Relaxed structures: YInSe2

In YInSe2, every Se atom was replaced by S or Te. Each began in the structure of YInSe2, and the atoms and the lattice relaxed within its symmetry.

YInSe2 (R-3m), relaxed in SOGGA (VASP):
{"group": "R-3m", "cell": {"a": 4.028, "c": 22.763}, "sites": [["In", "3b", 0, 0, 0.5], ["Se", "6c", 0, 0, 0.2618], ["Y", "3a", 0, 0, 0]]}

YInSe2 (R-3m), relaxed in WC (GPAW):
{"group": "R-3m", "cell": {"a": 4.061, "c": 22.767}, "sites": [["In", "3b", 0, 0, 0.5], ["Se", "6c", 0, 0, 0.2623], ["Y", "3a", 0, 0, 0]]}

YInS2 (R-3m), relaxed in SOGGA (VASP):
{"group": "R-3m", "cell": {"a": 3.887, "c": 22.083}, "sites": [["In", "3b", 0, 0, 0.5], ["S", "6c", 0, 0, 0.2644], ["Y", "3a", 0, 0, 0]]}

YInS2 (R-3m), relaxed in WC (GPAW):
{"group": "R-3m", "cell": {"a": 3.915, "c": 22.089}, "sites": [["In", "3b", 0, 0, 0.5], ["S", "6c", 0, 0, 0.2648], ["Y", "3a", 0, 0, 0]]}

YInTe2 (R-3m), relaxed in PBEsol (Quantum ESPRESSO):
{"group": "R-3m", "cell": {"a": 4.31, "c": 23.797}, "sites": [["In", "3b", 0, 0, 0.5], ["Te", "6c", 0, 0, 0.2583], ["Y", "3a", 0, 0, 0]]}

YInTe2 (R-3m), relaxed in SOGGA (VASP):
{"group": "R-3m", "cell": {"a": 4.269, "c": 23.77}, "sites": [["In", "3b", 0, 0, 0.5], ["Te", "6c", 0, 0, 0.2575], ["Y", "3a", 0, 0, 0]]}

YInTe2 (R-3m), relaxed in WC (GPAW):
{"group": "R-3m", "cell": {"a": 4.309, "c": 23.77}, "sites": [["In", "3b", 0, 0, 0.5], ["Te", "6c", 0, 0, 0.2582], ["Y", "3a", 0, 0, 0]]}

YInS2 (R-3m), held on the lattice of YInSe2, relaxed in r2SCAN (VASP):
{"group": "R-3m", "cell": {"a": 4.138, "c": 23.156}, "sites": [["In", "3b", 0, 0, 0.5], ["S", "6c", 0, 0, 0.2695], ["Y", "3a", 0, 0, 0]]}

YInS2 (R-3m), held on the lattice of YInSe2, relaxed in PBEsol (Quantum ESPRESSO):
{"group": "R-3m", "cell": {"a": 4.06, "c": 22.79}, "sites": [["In", "3b", 0, 0, 0.5], ["S", "6c", 0, 0, 0.2681], ["Y", "3a", 0, 0, 0]]}

YInS2 (R-3m), held on the lattice of YInSe2, relaxed in SOGGA (VASP):
{"group": "R-3m", "cell": {"a": 4.028, "c": 22.763}, "sites": [["In", "3b", 0, 0, 0.5], ["S", "6c", 0, 0, 0.2677], ["Y", "3a", 0, 0, 0]]}

YInS2 (R-3m), held on the lattice of YInSe2, relaxed in WC (GPAW):
{"group": "R-3m", "cell": {"a": 4.061, "c": 22.768}, "sites": [["In", "3b", 0, 0, 0.5], ["S", "6c", 0, 0, 0.2681], ["Y", "3a", 0, 0, 0]]}
